Relaxed surfaces of Pt3Se4 (R-3m)

Miller indices refer to the conventional cell with roughly a = 3.8 Å, c = 35.6 Å. A slab's termination, or an adsorbate's site, needn't be the most stable one. Unless it was free, the lattice is the bulk crystal's, which may come from another functional.

A (0001) slab (3 Pt and 4 Se atoms), relaxed in r2SCAN with the first 3 atoms held:
7
Lattice="3.7722 0 0 -1.8861 3.2668 0 0 0 23.103" pbc="T T F"
Pt 1.886 1.089 9.801
Se 0 0 10.913
Se 0 2.178 13.45
Se 0 0 7.094
Pt 0 2.178 8.203
Pt 1.886 1.089 14.729
Se 0 0 16.014

A (0001) slab with H added as an adsorbate (1 H, 9 Pt and 12 Se atoms), relaxed in r2SCAN with the first 12 atoms held:
22
Lattice="0 6.5337 0 -5.6583 3.2668 0 0 0 23.103" pbc="T T F"
Se 0 0 5.839
Se -1.886 3.267 5.839
Se -3.772 6.534 5.839
Pt -1.886 1.089 7.124
Pt -3.772 4.356 7.124
Pt 0 4.356 7.124
Se -3.772 2.178 8.403
Se 0 2.178 8.403
Se -1.886 5.445 8.403
Se 0 0 10.94
Se -1.886 3.267 10.94
Se -3.772 6.534 10.94
Pt -1.894 1.093 12.067
Pt 0 4.347 12.067
Pt -3.765 4.36 12.067
Pt -3.722 2.149 13.655
Pt 0 2.235 13.655
Pt -1.936 5.416 13.655
Se 0 0 14.679
Se -1.886 3.267 14.815
Se -3.772 6.534 14.815
H 0 0 16.175

A (0001) slab with H added as an adsorbate (1 H, 9 Pt and 12 Se atoms), relaxed in r2SCAN with the first 12 atoms held:
22
Lattice="0 6.5337 0 -5.6583 3.2668 0 0 0 23.103" pbc="T T F"
Se 0 0 5.839
Se -1.886 3.267 5.839
Se -3.772 6.534 5.839
Pt -1.886 1.089 7.124
Pt -3.772 4.356 7.124
Pt 0 4.356 7.124
Se -3.772 2.178 8.403
Se 0 2.178 8.403
Se -1.886 5.445 8.403
Se 0 0 10.94
Se -1.886 3.267 10.94
Se -3.772 6.534 10.94
Pt -1.908 1.127 12.069
Pt -3.768 4.356 12.099
Pt -5.653 7.607 12.102
H -1.309 7.057 13.504
Pt -5.636 5.437 13.714
Pt -1.879 5.404 13.733
Pt -3.778 8.703 13.703
Se -1.883 3.252 14.849
Se -3.794 6.516 14.846
Se -5.554 3.215 14.985

A (0001) slab with H added as an adsorbate (1 H, 9 Pt and 12 Se atoms), relaxed in r2SCAN with the first 12 atoms held:
22
Lattice="0 6.5337 0 -5.6583 3.2668 0 0 0 23.103" pbc="T T F"
Se 0 0 5.839
Se -1.886 3.267 5.839
Se -3.772 6.534 5.839
Pt -1.886 1.089 7.124
Pt -3.772 4.356 7.124
Pt 0 4.356 7.124
Se -3.772 2.178 8.403
Se 0 2.178 8.403
Se -1.886 5.445 8.403
Se 0 0 10.94
Se -1.886 3.267 10.94
Se -3.772 6.534 10.94
Pt -1.918 1.107 12.071
Pt -3.758 4.359 12.102
Pt -5.654 7.609 12.102
H -1.156 0.668 13.492
Pt -3.771 2.177 13.704
Pt -5.631 5.438 13.721
Pt -1.867 5.424 13.721
Se -1.88 3.278 14.839
Se -3.779 6.523 14.839
Se -5.551 3.205 14.999

A (0001) slab with CO added as an adsorbate (1 C, 1 O, 9 Pt and 12 Se atoms), relaxed in r2SCAN with the first 12 atoms held:
23
Lattice="0 6.5337 0 -5.6583 3.2668 0 0 0 23.103" pbc="T T F"
Se 0 0 5.839
Se -1.886 3.267 5.839
Se -3.772 6.534 5.839
Pt -1.886 1.089 7.124
Pt -3.772 4.356 7.124
Pt 0 4.356 7.124
Se -3.772 2.178 8.403
Se 0 2.178 8.403
Se -1.886 5.445 8.403
Se 0 0 10.94
Se -1.886 3.267 10.94
Se -3.772 6.534 10.94
Pt -1.886 1.089 12.069
Pt -3.772 4.356 12.069
Pt 0 4.356 12.061
Pt -1.883 5.443 13.669
Pt -5.657 5.451 13.667
Pt -3.777 8.707 13.667
Se -5.658 3.273 14.776
Se -1.891 3.263 14.776
Se -3.769 6.532 14.782
C -0.502 4.646 17.627
O -1.298 5.105 18.28

A (0001) slab with CO added as an adsorbate (1 C, 1 O, 9 Pt and 12 Se atoms), relaxed in r2SCAN with the first 12 atoms held:
23
Lattice="0 6.5337 0 -5.6583 3.2668 0 0 0 23.103" pbc="T T F"
Se 0 0 5.844
Se -1.886 3.267 5.844
Se -3.772 6.534 5.844
Pt -3.772 2.178 6.953
Pt 0 2.178 6.953
Pt -1.886 5.445 6.953
Pt -1.886 1.089 8.551
Pt -3.772 4.356 8.551
Pt 0 4.356 8.551
Se 0 0 9.663
Se -1.886 3.267 9.663
Se -3.772 6.534 9.663
Se -3.774 2.181 12.386
Se -0.001 2.179 12.386
Se -1.889 5.445 12.386
Pt -1.888 1.091 13.661
Pt -3.774 4.357 13.664
Pt -0.002 4.357 13.661
Se -1.887 3.268 14.949
Se -3.774 6.537 14.947
Se -0.003 6.535 14.947
C -4.337 4.697 18.175
O -5.236 5.22 18.609

A (0001) slab (9 Pt and 12 Se atoms), relaxed in HSE06+D4 with the first 12 atoms held:
21
Lattice="0 6.5337 0 -5.6583 3.2668 0 0 0 23.103" pbc="T T F"
Se 0 0 5.839
Se -1.886 3.267 5.839
Se -3.772 6.534 5.839
Pt -1.886 1.089 7.124
Pt -3.772 4.356 7.124
Pt 0 4.356 7.124
Se -3.772 2.178 8.403
Se 0 2.178 8.403
Se -1.886 5.445 8.403
Se 0 0 10.94
Se -1.886 3.267 10.94
Se -3.772 6.534 10.94
Pt -1.886 1.089 12.027
Pt -3.772 4.356 12.027
Pt 0 4.356 12.027
Pt -3.772 2.178 13.559
Pt 0 2.178 13.559
Pt -1.886 5.445 13.559
Se 0 0 14.64
Se -1.886 3.267 14.64
Se -3.772 6.534 14.64

A (0001) slab with H added as an adsorbate (1 H, 9 Pt and 12 Se atoms), relaxed in HSE06+D4 with the first 12 atoms held:
22
Lattice="0 6.5337 0 -5.6583 3.2668 0 0 0 23.103" pbc="T T F"
Se 0 0 5.839
Se -1.886 3.267 5.839
Se -3.772 6.534 5.839
Pt -1.886 1.089 7.124
Pt -3.772 4.356 7.124
Pt 0 4.356 7.124
Se -3.772 2.178 8.403
Se 0 2.178 8.403
Se -1.886 5.445 8.403
Se 0 0 10.94
Se -1.886 3.267 10.94
Se -3.772 6.534 10.94
Pt -1.903 1.099 12.027
Pt 0 4.336 12.027
Pt -3.755 4.366 12.027
Pt -3.738 2.158 13.55
Pt 0 2.217 13.55
Pt -1.92 5.425 13.55
Se 0 0 14.581
Se -1.886 3.267 14.662
Se -3.772 6.534 14.662
H 0 0 16.076

A (0001) slab with O added as an adsorbate (1 O, 9 Pt and 12 Se atoms), relaxed in r2SCAN with the first 12 atoms held:
22
Lattice="0 6.5337 0 -5.6583 3.2668 0 0 0 23.103" pbc="T T F"
Se 0 0 5.839
Se -1.886 3.267 5.839
Se -3.772 6.534 5.839
Pt -1.886 1.089 7.124
Pt -3.772 4.356 7.124
Pt 0 4.356 7.124
Se -3.772 2.178 8.403
Se 0 2.178 8.403
Se -1.886 5.445 8.403
Se 0 0 10.94
Se -1.886 3.267 10.94
Se -3.772 6.534 10.94
Pt -1.88 1.085 12.063
Pt -3.779 4.352 12.063
Pt 0 4.364 12.063
Pt -3.75 2.166 13.667
Pt 0 2.204 13.666
Pt -1.908 5.432 13.667
Se 0 0.001 14.724
Se -1.886 3.267 14.806
Se -3.772 6.534 14.806
O 0 0.013 16.356

A (0001) slab with O added as an adsorbate (1 O, 9 Pt and 12 Se atoms), relaxed in r2SCAN with the first 12 atoms held:
22
Lattice="0 6.5337 0 -5.6583 3.2668 0 0 0 23.103" pbc="T T F"
Se 0 0 5.844
Se -1.886 3.267 5.844
Se -3.772 6.534 5.844
Pt -3.772 2.178 6.953
Pt 0 2.178 6.953
Pt -1.886 5.445 6.953
Pt -1.886 1.089 8.551
Pt -3.772 4.356 8.551
Pt 0 4.356 8.551
Se 0 0 9.663
Se -1.886 3.267 9.663
Se -3.772 6.534 9.663
Se -3.792 2.189 12.379
Se 0 2.155 12.379
Se -1.867 5.456 12.379
Pt -1.905 1.1 13.678
Pt 0 4.334 13.678
Pt -3.753 4.367 13.678
Se 0 0 14.859
Se -1.886 3.267 14.971
Se -3.772 6.534 14.971
O 0 0 16.493

A (0001) slab with OH added as an adsorbate (1 H, 1 O, 9 Pt and 12 Se atoms), relaxed in r2SCAN with the first 12 atoms held:
23
Lattice="0 6.5337 0 -5.6583 3.2668 0 0 0 23.103" pbc="T T F"
Se 0 0 5.839
Se -1.886 3.267 5.839
Se -3.772 6.534 5.839
Pt -1.886 1.089 7.124
Pt -3.772 4.356 7.124
Pt 0 4.356 7.124
Se -3.772 2.178 8.403
Se 0 2.178 8.403
Se -1.886 5.445 8.403
Se 0 0 10.94
Se -1.886 3.267 10.94
Se -3.772 6.534 10.94
Pt -1.888 1.09 12.074
Pt -3.771 4.359 12.07
Pt -0.002 4.353 12.07
Pt -3.732 2.154 13.664
Pt -0.002 2.223 13.67
Pt -1.925 5.424 13.67
Se -5.648 3.262 14.618
Se -1.888 3.267 14.83
Se -3.773 6.534 14.83
O -5.529 3.2 16.447
H -0.641 0.41 16.788

A (0001) slab with OH added as an adsorbate (1 H, 1 O, 9 Pt and 12 Se atoms), relaxed in r2SCAN with the first 12 atoms held:
23
Lattice="0 6.5337 0 -5.6583 3.2668 0 0 0 23.103" pbc="T T F"
Se 0 0 5.844
Se -1.886 3.267 5.844
Se -3.772 6.534 5.844
Pt -3.772 2.178 6.953
Pt 0 2.178 6.953
Pt -1.886 5.445 6.953
Pt -1.886 1.089 8.551
Pt -3.772 4.356 8.551
Pt 0 4.356 8.551
Se 0 0 9.663
Se -1.886 3.267 9.663
Se -3.772 6.534 9.663
Se -1.632 5.598 12.207
Se -5.489 5.51 12.342
Se -3.623 2.292 12.352
Pt -1.748 1.166 13.602
Pt -3.574 4.476 13.577
Pt -5.525 7.707 13.589
Se -1.75 3.346 14.868
Se -3.647 6.619 14.868
Se -5.646 3.271 14.956
O -1.037 6.075 16.442
H -0.534 5.4 16.917

A (0001) slab with O added as an adsorbate (1 O, 9 Pt and 12 Se atoms), relaxed in HSE06+D4 with the first 12 atoms held:
22
Lattice="0 6.5337 0 -5.6583 3.2668 0 0 0 23.103" pbc="T T F"
Se 0 0 5.839
Se -1.886 3.267 5.839
Se -3.772 6.534 5.839
Pt -1.886 1.089 7.124
Pt -3.772 4.356 7.124
Pt 0 4.356 7.124
Se -3.772 2.178 8.403
Se 0 2.178 8.403
Se -1.886 5.445 8.403
Se 0 0 10.94
Se -1.886 3.267 10.94
Se -3.772 6.534 10.94
Pt -1.885 1.089 12.025
Pt -3.773 4.355 12.025
Pt 0 4.356 12.025
Pt -3.764 2.173 13.571
Pt 0 2.188 13.571
Pt -1.894 5.44 13.571
Se 0 0 14.627
Se -1.886 3.267 14.66
Se -3.772 6.534 14.66
O 0 0.007 16.248

A (0001) slab with OH added as an adsorbate (1 H, 1 O, 9 Pt and 12 Se atoms), relaxed in HSE06+D4 with the first 12 atoms held:
23
Lattice="0 6.5337 0 -5.6583 3.2668 0 0 0 23.103" pbc="T T F"
Se 0 0 5.839
Se -1.886 3.267 5.839
Se -3.772 6.534 5.839
Pt -1.886 1.089 7.124
Pt -3.772 4.356 7.124
Pt 0 4.356 7.124
Se -3.772 2.178 8.403
Se 0 2.178 8.403
Se -1.886 5.445 8.403
Se 0 0 10.94
Se -1.886 3.267 10.94
Se -3.772 6.534 10.94
Pt -1.898 1.095 12.033
Pt -0.001 4.344 12.03
Pt -3.761 4.363 12.029
Pt -3.744 2.161 13.559
Pt -0.002 2.209 13.56
Pt -1.916 5.429 13.562
Se -5.652 9.796 14.517
Se -1.886 3.267 14.679
Se -3.774 6.534 14.678
O -5.555 3.212 16.326
H -0.669 0.412 16.667

A (0001) slab with H added as an adsorbate (1 H, 9 Pt and 12 Se atoms), relaxed in r2SCAN with the first 9 atoms held:
22
Lattice="0 6.5337 0 -5.6583 3.2668 0 0 0 23.103" pbc="T T F"
Se 0 0 5.839
Se -1.886 3.267 5.839
Se -3.772 6.534 5.839
Pt -1.886 1.089 7.124
Pt -3.772 4.356 7.124
Pt 0 4.356 7.124
Se -3.772 2.178 8.403
Se 0 2.178 8.403
Se -1.886 5.445 8.403
Se 0 0 11.136
Se -1.886 3.267 11.165
Se -3.772 6.534 11.165
Pt -1.89 1.091 12.274
Pt -3.768 4.358 12.274
Pt 0 4.351 12.274
Pt -3.72 2.148 13.864
Pt 0 2.238 13.864
Pt -1.938 5.415 13.864
Se 0 0 14.885
Se -1.886 3.267 15.028
Se -3.772 6.534 15.028
H 0 0 16.381

A (0001) slab with H added as an adsorbate (1 H, 9 Pt and 12 Se atoms), relaxed in r2SCAN with the first 9 atoms held:
22
Lattice="0 6.5337 0 -5.6583 3.2668 0 0 0 23.103" pbc="T T F"
Se 0 0 5.839
Se -1.886 3.267 5.839
Se -3.772 6.534 5.839
Pt -1.886 1.089 7.124
Pt -3.772 4.356 7.124
Pt 0 4.356 7.124
Se -3.772 2.178 8.403
Se 0 2.178 8.403
Se -1.886 5.445 8.403
Se -5.623 3.252 11.129
Se -1.893 3.299 11.097
Se -3.801 6.525 11.126
Pt -1.906 1.135 12.213
Pt -0.002 4.34 12.285
Pt -3.763 4.36 12.284
H -1.341 7.066 13.66
Pt -5.64 5.435 13.889
Pt -1.878 5.412 13.911
Pt -3.774 8.701 13.872
Se -1.884 3.257 15.024
Se -3.8 6.516 15.024
Se -5.552 3.214 15.152

A (0001) slab with H added as an adsorbate (1 H, 9 Pt and 12 Se atoms), relaxed in r2SCAN with the first 9 atoms held:
22
Lattice="0 6.5337 0 -5.6583 3.2668 0 0 0 23.103" pbc="T T F"
Se 0 0 5.839
Se -1.886 3.267 5.839
Se -3.772 6.534 5.839
Pt -1.886 1.089 7.124
Pt -3.772 4.356 7.124
Pt 0 4.356 7.124
Se -3.772 2.178 8.403
Se 0 2.178 8.403
Se -1.886 5.445 8.403
Se -5.622 3.246 11.135
Se -1.892 3.294 11.118
Se -3.799 6.526 11.118
Pt -1.918 1.108 12.225
Pt -3.756 4.365 12.291
Pt -5.658 7.604 12.291
H -1.18 0.681 13.666
Pt -3.767 2.175 13.876
Pt -5.636 5.434 13.903
Pt -1.866 5.431 13.903
Se -1.883 3.282 15.019
Se -3.784 6.524 15.019
Se -5.546 3.202 15.174

A (0001) slab with CO added as an adsorbate (1 C, 1 O, 9 Pt and 12 Se atoms), relaxed in r2SCAN with the first 9 atoms held:
23
Lattice="0 6.5337 0 -5.6583 3.2668 0 0 0 23.103" pbc="T T F"
Se 0 0 5.839
Se -1.886 3.267 5.839
Se -3.772 6.534 5.839
Pt -1.886 1.089 7.124
Pt -3.772 4.356 7.124
Pt 0 4.356 7.124
Se -3.772 2.178 8.403
Se 0 2.178 8.403
Se -1.886 5.445 8.403
Se -1.888 3.267 11.122
Se -3.776 6.53 11.123
Se 0.001 6.53 11.122
Pt -3.775 4.354 12.247
Pt -0.002 4.353 12.247
Pt -1.887 7.621 12.233
Pt -0.006 2.173 13.847
Pt -1.89 5.45 13.844
Pt -3.768 8.704 13.844
Se -1.889 3.272 14.955
Se -3.78 6.528 14.96
Se -5.654 9.793 14.955
C -1.469 1.316 17.758
O -0.699 1.74 18.465

A (0001) slab with O added as an adsorbate (1 O, 9 Pt and 12 Se atoms), relaxed in r2SCAN with the first 9 atoms held:
22
Lattice="0 6.5337 0 -5.6583 3.2668 0 0 0 23.103" pbc="T T F"
Se 0 0 5.839
Se -1.886 3.267 5.839
Se -3.772 6.534 5.839
Pt -1.886 1.089 7.124
Pt -3.772 4.356 7.124
Pt 0 4.356 7.124
Se -3.772 2.178 8.403
Se 0 2.178 8.403
Se -1.886 5.445 8.403
Se 0 0 11.182
Se -1.886 3.267 11.15
Se -3.772 6.534 11.15
Pt -1.884 1.088 12.276
Pt -3.774 4.355 12.276
Pt 0 4.358 12.276
Pt -3.752 2.166 13.881
Pt 0 2.202 13.881
Pt -1.907 5.433 13.881
Se 0 0 14.943
Se -1.886 3.267 15.021
Se -3.772 6.534 15.021
O 0 0 16.576

A (0001) slab with OH added as an adsorbate (1 H, 1 O, 9 Pt and 12 Se atoms), relaxed in r2SCAN with the first 9 atoms held:
23
Lattice="0 6.5337 0 -5.6583 3.2668 0 0 0 23.103" pbc="T T F"
Se 0 0 5.839
Se -1.886 3.267 5.839
Se -3.772 6.534 5.839
Pt -1.886 1.089 7.124
Pt -3.772 4.356 7.124
Pt 0 4.356 7.124
Se -3.772 2.178 8.403
Se 0 2.178 8.403
Se -1.886 5.445 8.403
Se -5.658 3.266 11.127
Se -1.887 3.265 11.16
Se -3.771 6.535 11.16
Pt -1.883 1.087 12.277
Pt -3.774 4.356 12.271
Pt -0.001 4.357 12.272
Pt -3.728 2.153 13.868
Pt 0 2.225 13.875
Pt -1.928 5.421 13.874
Se -5.649 9.793 14.815
Se -1.885 3.266 15.04
Se -3.772 6.534 15.04
O -5.536 9.72 16.643
H -0.685 6.862 16.985
